Relaxed structures: amorphous Nb70Ti16Si14 oxide

A learned potential made each cell by melting and quenching, and DFT then relaxed it at 0 K.

A cell of the glass, with its volume free (Nb20O68Si4Ti5), relaxed in r2SCAN+rVV10:
97
Lattice="11.3175 0 0 0 11.3175 0 0 0 11.3175" pbc="T T T"
O 6.955 7.366 0.131
Nb 0.504 5.008 0.157
O 10.059 0.654 0.288
Nb 4.039 9.455 0.284
O 10.942 3.49 0.681
Si 7.3 1.946 0.949
O 4.773 5.229 0.971
Nb 9.143 10.375 1.013
O 0.981 6.653 1.054
O 7.411 0.34 1.267
O 2.344 9.109 1.253
O 10.755 9.296 1.332
Nb 3.783 3.662 1.397
O 2.115 4.3 1.423
Ti 10.539 1.845 1.512
O 8.549 5.319 1.514
O 5.962 2.613 1.576
O 5.105 9.914 1.723
O 8.617 2.568 1.751
O 0.965 1.528 1.959
Nb 0.826 8.279 2.001
O 8.146 9.574 2.417
O 3.476 2.008 2.535
O 10.052 0.45 2.85
Nb 8.627 4.222 2.976
Nb 6.505 10.52 2.951
Si 2.037 1.609 3.151
O 4.526 4.088 3.278
O 10.969 7.103 3.302
O 5.466 0.698 3.424
O 10.378 3.666 3.357
Nb 5.481 2.6 3.736
O 1.382 8.916 3.742
O 7.216 3.333 3.923
O 2.103 0.293 4.052
O 7.778 0.231 4.189
O 1.547 2.82 4.195
O 8.576 5.759 4.15
O 6.027 9.327 4.3
Nb 9.528 0.42 4.639
Nb 10.057 6.652 4.838
Ti 1.688 10.109 4.99
Nb 0.059 3.378 5.135
O 9.81 2.145 5.276
O 11.156 10.78 5.326
O 0.062 5.203 5.375
O 3.469 9.713 5.364
O 9.804 8.382 5.476
O 5.038 2.422 5.615
Nb 5.157 9.432 6.019
O 5.537 7.674 6.445
O 8.893 10.716 6.369
O 6.26 10.923 6.52
O 1.059 8.993 6.621
O 9.339 6.146 6.714
O 0.508 2.604 6.834
O 5.06 4.896 6.845
Nb 10.486 9.565 6.931
O 2.943 6.915 7.315
Nb 4.994 2.967 7.419
Si 7.619 10.926 7.408
O 2.035 0.223 7.561
Nb 4.704 6.453 7.726
O 4.266 9.683 7.864
Nb 1.298 7.599 8.082
O 7.905 0.968 8.19
O 6.612 3.19 8.197
O 3.285 3.385 8.236
O 10.556 8.179 8.163
O 10.892 10.974 8.163
O 4.707 1.203 8.282
Nb 0.347 1.396 8.301
O 0.372 5.941 8.34
O 7.653 9.576 8.29
Nb 9.754 5.999 8.468
Nb 3.491 11.156 8.614
O 9.013 4.306 8.755
O 10.16 2.087 9.025
Ti 8.226 2.571 9.049
O 5.896 7.321 9.051
O 4.291 5.492 9.414
O 8.511 7.075 9.462
O 1.664 1.869 9.614
O 1.82 8.328 9.558
Si 2.627 3.206 9.706
Ti 7.075 8.698 9.822
O 1.635 4.455 10.085
O 5.706 9.649 10.419
O 3.251 10.803 10.466
O 6.956 5.017 10.581
O 7.595 2.25 10.698
O 10.272 5.775 10.718
Nb 5.37 6.179 10.794
O 3.698 2.968 10.9
O 8.517 9.548 10.88
Ti 8.256 6.086 11.117
O 4.184 7.652 11.258

A cell of the glass, with its volume free (Nb22O73Si4Ti5), relaxed in r2SCAN+rVV10:
104
Lattice="11.1707 0 0 0 11.1707 0 0 0 11.1707" pbc="T T T"
O 4.551 4.691 0.19
Nb 8.648 2.605 0.312
O 7.076 3.714 0.284
O 4.125 2.044 0.371
Ti 3.669 0.265 0.482
O 5.032 10.184 0.524
Nb 6.271 5.368 0.633
Nb 9.11 8.112 0.645
O 2.025 3.715 0.65
O 5.933 7.434 0.665
O 10.341 1.565 0.763
Si 3.629 3.502 0.836
O 8.511 6.122 0.967
O 10.093 9.804 1.044
O 11.024 4.693 1.077
Nb 1.192 7.577 1.166
O 3.375 8.069 1.385
O 8.11 1.187 1.755
O 1.939 6.053 1.753
Nb 4.96 8.724 1.791
Si 9.776 5.412 1.907
O 10.488 7.027 1.95
Nb 10.042 0.239 2.045
O 2.867 11.099 2.005
O 8.815 3.939 2.111
O 8.102 8.557 2.126
O 3.755 3.705 2.47
O 5.951 5.306 2.484
O 1.214 8.737 2.585
Nb 1.227 4.354 2.695
O 5.897 2.055 2.81
O 1.294 2.579 2.979
O 6.101 10.2 2.972
O 0.447 11.115 3.033
Nb 7.076 0.6 3.381
O 10.594 4.887 3.389
O 5.819 7.744 3.386
O 8.783 10.645 3.411
O 10.118 1.952 3.527
O 3.893 9.301 3.635
Nb 2.153 10.065 3.595
Nb 5.249 3.576 3.695
Nb 8.898 3.341 4.036
O 8.211 6.712 3.96
Nb 8.705 8.602 3.964
O 7.007 4.226 4.31
O 2.078 4.833 4.31
Ti 0.591 1.44 4.433
O 10.474 8.477 4.453
O 7.865 1.81 4.641
Nb 6.434 6.283 4.571
O 2.327 0.501 4.764
Ti 5.54 9.299 4.769
O 4.678 5.217 4.882
O 5.863 0.216 5.104
O 7.454 9.143 5.184
O 4.813 2.604 5.253
O 1.648 9.39 5.364
O 10.714 0.352 5.588
O 9.328 4.069 5.622
O 0.79 2.641 5.714
O 5.453 7.585 5.705
Nb 2.95 5.36 5.939
O 1.8 6.834 5.912
O 10.203 6.527 6.149
Nb 0.209 7.899 6.138
Si 5.293 1.337 6.18
O 4.354 9.62 6.19
O 7.393 5.966 6.327
Ti 2.674 10.799 6.531
O 10.212 9.228 6.914
O 3.965 0.854 6.966
O 2.402 4.075 7.093
Nb 8.933 5.33 7.155
O 6.412 1.783 7.278
Nb 10.364 11.019 7.34
O 3.922 6.421 7.355
O 1.313 0.242 7.54
Nb 4.498 8.147 7.517
O 8.487 0.094 7.571
Nb 0.66 3.034 7.575
O 10.836 4.48 7.643
O 10.151 1.91 7.84
O 2.784 9.314 7.923
O 8.212 3.777 8.006
O 6.418 8.259 7.958
Nb 8.106 1.879 8.153
O 0.582 7.746 8.228
O 9.469 6.382 8.713
O 10.978 10.375 9.22
Si 10.953 6.798 9.276
O 1.209 2.778 9.383
Nb 1.551 9.786 9.357
O 4.516 8.122 9.497
O 0.747 5.568 9.788
Nb 6.364 7.774 9.768
O 6.636 5.98 9.862
O 7.933 1.591 9.989
O 2.511 11.106 10.265
O 9.808 3.577 10.439
O 7.975 8.64 10.436
Ti 0.524 3.973 10.592
O 10.699 7.541 10.728
O 1.749 8.539 10.72

A cell of the glass, with its volume free (Nb20O68Si4Ti5), relaxed in r2SCAN+rVV10:
97
Lattice="11.0215 0 0 0 11.0215 0 0 0 11.0215" pbc="T T T"
O 1.25 1.813 0.03
O 1.836 7.411 0.031
O 2.774 4.338 0.34
O 0.105 4.603 0.414
Si 9.595 4.062 0.495
Ti 6.627 7.837 0.481
O 9.589 0.007 0.558
O 9.662 2.441 0.716
Si 2.091 8.91 0.698
Nb 9.888 8.944 0.847
Nb 2.815 2.7 0.931
O 8.065 8.799 1.241
O 0.713 9.616 1.16
O 10.454 7.159 1.37
O 6.903 1.309 1.511
O 8.748 4.663 1.693
Nb 8.559 1.205 1.911
O 3.032 8.76 2.017
O 5.924 7.33 2.131
O 4.289 2.638 2.239
O 1.69 2.686 2.566
Ti 10.996 6.71 3.045
O 1.746 6.473 3.147
O 6.506 4.103 3.275
O 8.869 10.917 3.309
Ti 8.267 4.784 3.443
O 8.953 2.399 3.496
O 7.883 6.485 3.515
O 2.768 0.094 3.558
Nb 3.433 9.457 3.728
O 10.277 5.169 3.793
O 5.313 9.487 3.835
Nb 5.078 3.115 3.858
Nb 6.236 7.633 3.927
O 10.443 8.16 3.982
O 3.557 4.489 4.076
O 4.27 7.252 4.242
O 0.309 0.866 4.332
Nb 1.828 2.095 4.305
O 5.964 1.515 4.46
O 7.687 8.801 4.514
Nb 9.563 1.013 4.725
Nb 2.883 6.074 4.677
O 3.554 2.04 5.096
O 2.244 8.601 5.122
O 0.828 3.359 5.183
O 8.45 4.471 5.412
Nb 9.224 8.484 5.451
O 6.405 6.499 5.576
O 1.14 5.979 5.688
O 5.644 3.819 5.778
Nb 10.585 5.04 5.766
O 9.716 10.314 5.818
O 3.808 10.292 5.943
Nb 5.137 0.655 5.962
O 9.635 6.691 6.142
O 9.373 1.877 6.434
Nb 6.859 4.917 6.498
O 3.544 5.726 6.531
Si 2.438 9.514 6.483
O 6.713 10.851 6.558
O 1.278 10.624 6.688
O 8.053 8.552 7.115
O 10.319 4.127 7.392
O 4.885 1.506 7.524
O 10.558 8.562 7.538
Ti 10.705 10.313 7.62
Si 9.276 2.906 7.721
O 2.713 8.695 7.833
O 7.76 3.464 7.863
O 5.814 5.18 8.178
O 8.104 6.063 8.234
Nb 3.795 5.234 8.274
O 5.261 9.433 8.301
Nb 7.172 10.166 8.349
O 8.962 10.725 8.36
Nb 9.006 7.631 8.558
O 3.934 3.433 8.714
O 1.936 5.257 8.896
O 9.958 2.151 9.009
O 6.498 0.607 9.339
O 10.576 6.461 9.332
O 0.415 10.831 9.284
O 4.103 6.778 9.354
Nb 3.991 8.658 9.355
Nb 5.182 2.085 9.452
O 7.546 8.56 9.512
Ti 7.222 4.873 9.583
O 8.878 4.353 10.122
O 9.923 8.632 10.134
O 6.221 3.383 10.206
Nb 0.948 5.897 10.315
Nb 10.729 1.1 10.373
O 2.84 9.699 10.513
O 6.879 6.185 10.745
O 3.985 1.607 10.761
O 5.24 8.711 10.877

A cell of the glass, with its volume free (Nb22O73Si5Ti4), relaxed in r2SCAN+rVV10:
104
Lattice="12.0513 0 0 0 12.0513 0 0 0 12.0513" pbc="T T T"
O 0.103 5.112 0.084
Nb 6.348 0.305 0.332
O 8.912 3.064 0.537
Nb 11.77 6.724 0.913
O 4.567 0.625 1.035
O 1.219 7.882 0.959
O 6.625 5.043 1.171
O 8.538 6.76 1.203
Nb 5.919 9.124 1.192
O 4.02 9.16 1.169
Nb 7.255 3.358 1.635
O 6.622 10.807 1.587
O 6.873 1.32 1.981
O 6.487 7.956 2.522
O 5.471 3.248 2.734
Nb 7.413 6.161 2.667
O 11.175 6.326 2.677
Nb 4.858 1.356 2.76
O 8.153 4.218 2.975
O 3.017 1.646 3.097
O 5.908 5.644 3.774
O 5.134 11.858 3.803
O 8.831 6.581 3.894
Si 10.402 6.243 4.129
O 3.315 4.064 4.557
Ti 2.693 2.375 4.748
Nb 5.248 4.132 4.668
O 4.923 2.066 4.81
O 0.933 2.118 4.902
O 10.6 4.84 4.939
O 11.038 7.377 5.119
O 10.122 1.839 5.159
Ti 4.729 0.287 5.521
O 3.427 11.039 5.731
O 6.751 3.631 5.763
Nb 11.55 1.54 6.048
O 4.851 5.239 6.221
O 11.662 11.682 6.244
O 3.978 8.376 6.309
O 3.205 1.42 6.355
Si 10.665 4.414 6.518
O 6.03 11.603 6.509
O 10.456 9.414 6.913
O 11.777 3.325 6.984
O 2.409 6.258 6.998
Nb 10.741 7.643 6.982
O 8.718 11.269 6.996
O 9.219 3.984 7.075
Nb 4.498 6.713 7.213
Nb 3.594 9.937 7.209
O 7.603 1.477 7.337
O 11.474 5.673 7.264
Nb 7.434 3.383 7.501
O 9.086 6.984 7.453
O 6.244 7.458 7.502
Si 7.328 11.944 7.452
O 2.423 3.65 7.743
Nb 10.526 11.222 7.722
O 10.702 1.119 8.049
Nb 1.318 5.165 7.98
O 1.997 9.458 7.985
O 5.44 2.857 8.219
Nb 2.829 1.815 8.28
O 7.088 5.094 8.272
O 12.026 7.874 8.421
Ti 7.61 6.826 8.538
O 3.691 11.923 8.485
O 4.856 9.596 8.607
O 1.112 1.432 8.69
O 11.903 10.501 8.912
O 6.833 11.378 8.919
O 4.339 6.298 8.982
Si 0.752 9.177 9.013
O 1.945 5.951 9.529
O 9.515 11.018 9.457
O 7.479 2.737 9.583
O 0.367 4.064 9.605
O 7.858 8.656 9.559
Nb 11.43 2.175 9.69
O 9.924 3.298 9.841
O 3.529 2.275 9.924
Nb 4.743 11.022 9.87
Nb 5.461 2.726 10.089
O 8.332 6.306 10.282
Nb 8.061 10.381 10.285
Ti 3.521 5.566 10.52
O 1.335 8.834 10.487
O 5.334 0.711 10.594
O 4.989 4.419 10.689
O 10.371 1.103 10.794
O 3.422 10.282 10.94
Nb 8.733 2.193 10.965
Si 0.903 4.004 11.177
O 8.008 0.307 11.329
O 6.106 10.491 11.292
O 0.412 2.476 11.386
O 2.448 4.365 11.454
O 3.537 7.193 11.461
Nb 8.461 7.606 11.578
O 6.581 2.404 11.834
O 10.582 7.49 11.864
O 6.567 7.945 11.926
Nb 2.641 8.687 11.903
O 8.747 9.533 11.851

A cell of the glass, with its volume free (Nb20O68Si4Ti5), relaxed in r2SCAN+rVV10:
97
Lattice="11.217 0 0 0 11.217 0 0 0 11.217" pbc="T T T"
O 3.636 2.001 0.061
Nb 6.856 3.477 0.136
Nb 0.442 4.924 0.246
Nb 1.707 9.725 0.262
O 1.954 3.93 0.411
O 3.656 5.982 0.397
O 6.512 10.234 0.431
Nb 3.909 4.205 0.593
Nb 8.359 6.741 0.704
O 9.343 0.819 1.017
O 3.291 10.684 1.075
O 9.86 5.265 1.168
O 0.357 10.616 1.247
O 4.678 8.354 1.27
Si 3.247 1.055 1.375
O 8.21 3.191 1.45
O 9.933 7.932 1.422
O 10.841 3.112 1.536
O 5.559 3.787 1.489
O 1.762 8.375 1.545
Nb 11.063 1.146 1.86
O 1.757 1.482 1.92
Si 9.503 3.915 2.044
O 0.939 5.868 2.278
O 4.307 1.474 2.53
O 7.817 6.449 2.494
O 3.331 3.952 2.674
Nb 11.202 7.587 2.672
Ti 3.676 8.458 2.868
O 3.183 6.832 3.335
Si 4.014 2.708 3.544
O 10.784 1.35 3.644
O 9.237 4.247 3.602
O 0.306 9.104 3.743
O 9.961 6.79 3.784
O 2.783 9.727 3.831
Nb 2.05 5.331 3.936
O 5.162 8.589 3.947
O 0.975 3.747 4.108
O 5.35 3.219 4.315
Nb 8.333 5.8 4.315
O 6.307 6.208 4.645
O 2.962 2.142 4.671
Si 1.441 9.764 4.723
Nb 1.083 1.964 4.877
O 1.198 0.081 5.158
O 3.523 4.911 5.175
O 1.172 6.409 5.168
Nb 5.367 4.7 5.521
Ti 5.598 7.951 5.528
O 7.513 4.328 5.642
O 9.841 9.616 5.697
O 7.152 8.681 5.92
O 8.85 6.55 5.952
O 1.553 8.87 6.078
O 0.569 2.493 6.561
Nb 8.951 8.437 6.567
O 4.463 8.998 6.642
O 5.061 6.434 6.828
Ti 1.139 7.304 6.903
O 7.327 2.027 7.257
O 5.444 3.958 7.264
Nb 7.848 3.835 7.477
O 9.705 3.825 7.586
O 0.975 5.354 7.56
O 10.769 7.768 7.682
Nb 0.379 3.768 8.068
O 2.902 11.054 8.056
O 2.458 7.704 8.199
Nb 3.655 9.384 8.23
O 7.204 5.496 8.352
O 8.67 8.999 8.365
Nb 5.313 5.595 8.538
O 1.975 2.746 8.747
O 4.863 1.463 8.921
Ti 6.694 1.527 8.92
O 3.359 5.357 8.963
O 5.188 9.854 9.23
O 7.939 0.208 9.272
Nb 2.996 1.349 9.384
O 7.453 3.197 9.382
O 5.049 7.164 9.605
Nb 10.065 8.482 9.551
O 11.05 4.031 9.918
Ti 2.921 6.767 9.949
O 0.581 9.112 10.024
O 5.181 4.193 10.281
O 9.624 6.882 10.287
O 3.247 8.756 10.312
O 1.843 0.309 10.366
O 1.197 6.382 10.601
O 9.223 9.693 10.789
Nb 5.433 8.796 10.91
O 6.775 1.568 11.046
O 7.6 5.229 11.137
O 7.075 7.829 11.131
Nb 8.056 11.152 11.116

A cell of the glass, with its volume free (Nb22O73Si4Ti5), relaxed in r2SCAN+rVV10:
104
Lattice="11.6094 0 0 0 11.6094 0 0 0 11.6094" pbc="T T T"
Ti 11.569 6.757 0.343
O 9.329 11.51 0.332
O 0.12 10.618 0.635
O 7.051 0.547 0.853
Nb 3.235 0.24 1.104
Nb 8.145 7.513 1.138
Nb 9.034 1.658 1.267
O 2.589 4.064 1.252
O 3.724 6.828 1.253
O 9.946 7.48 1.339
O 5.443 4.753 1.444
O 7.346 9.234 1.468
O 1.825 1.466 1.598
Nb 0.858 3.048 1.589
O 0.036 5.249 1.592
O 0.957 7.888 1.586
O 10.749 2.089 1.707
O 8.163 3.376 1.753
O 4.733 0.011 2.096
Nb 0.76 9.649 2.07
Nb 3.617 5.21 2.222
O 2.414 10.433 2.224
O 7.574 6.176 2.26
Ti 6.373 0.659 2.649
Nb 6.75 4.22 2.632
O 6.095 2.385 2.91
O 8.45 0.919 2.99
O 0.783 3.547 3.346
O 2.261 5.738 3.422
Nb 0.286 5.557 3.488
O 11.35 10.028 3.566
O 4.632 4.353 3.742
O 10.16 4.978 4.099
O 11.552 7.263 4.131
O 6.632 11.361 4.2
O 3.189 2.099 4.346
O 7.255 4.624 4.494
O 1.073 0.428 4.673
Si 4.221 3.253 4.878
Nb 8.199 0.561 4.986
Ti 8.822 5.573 5.175
O 8.332 2.323 5.35
O 7.846 7.301 5.323
Si 2.044 1.523 5.363
O 9.821 11.394 5.395
O 5.548 2.588 5.51
Nb 0.01 10.603 5.458
O 1.105 9.063 5.737
O 0.857 5.635 5.803
O 1.201 2.763 6.037
O 3.426 4.044 6.043
Ti 0.106 7.515 6.01
O 10.301 9.015 6.083
O 10.029 6.593 6.344
Nb 7.021 3.472 6.384
O 2.827 0.787 6.607
O 7.184 0.326 6.686
O 8.534 4.63 6.67
Nb 8.749 8.121 6.676
Nb 1.75 4.411 6.871
O 5.813 4.732 7.096
O 0.531 11.321 7.187
O 7.731 9.505 7.367
Si 1.952 0.175 7.84
O 3.027 5.77 7.85
O 7.296 2.524 8.032
O 0.348 7.398 7.962
O 5.3 9.713 8.187
Nb 6.753 10.981 8.183
O 0.929 3.888 8.484
Nb 4.641 5.269 8.529
O 8.738 7.312 8.612
O 2.707 10.551 8.552
O 10.079 2.788 8.732
O 6.133 6.585 8.836
O 1.741 1.361 8.945
O 4.276 3.387 8.873
O 10.303 9.621 8.927
O 5.178 0.465 9.127
Nb 10.75 7.79 9.278
Nb 0.198 2.366 9.511
Nb 8.378 3.108 9.505
Si 7.593 6.483 9.497
O 8.121 4.933 9.555
O 7.845 11.333 9.637
Nb 4.124 9.924 9.659
O 11.088 0.511 9.963
Nb 4.967 2.087 10.044
O 3.552 8.233 10.073
O 4.264 5.487 10.415
O 6.586 2.738 10.511
O 10.479 6.335 10.508
Nb 10.535 10.493 10.693
O 11.581 8.597 10.782
O 5.819 10 10.804
O 7.546 6.954 11.044
O 8.912 9.295 11.041
O 9.05 2.418 11.102
O 1.499 6.271 11.052
Ti 3.21 6.743 11.111
O 0.457 3.063 11.162
O 3.235 10.831 11.182
O 4.005 1.739 11.583
Nb 7.469 10.475 11.557
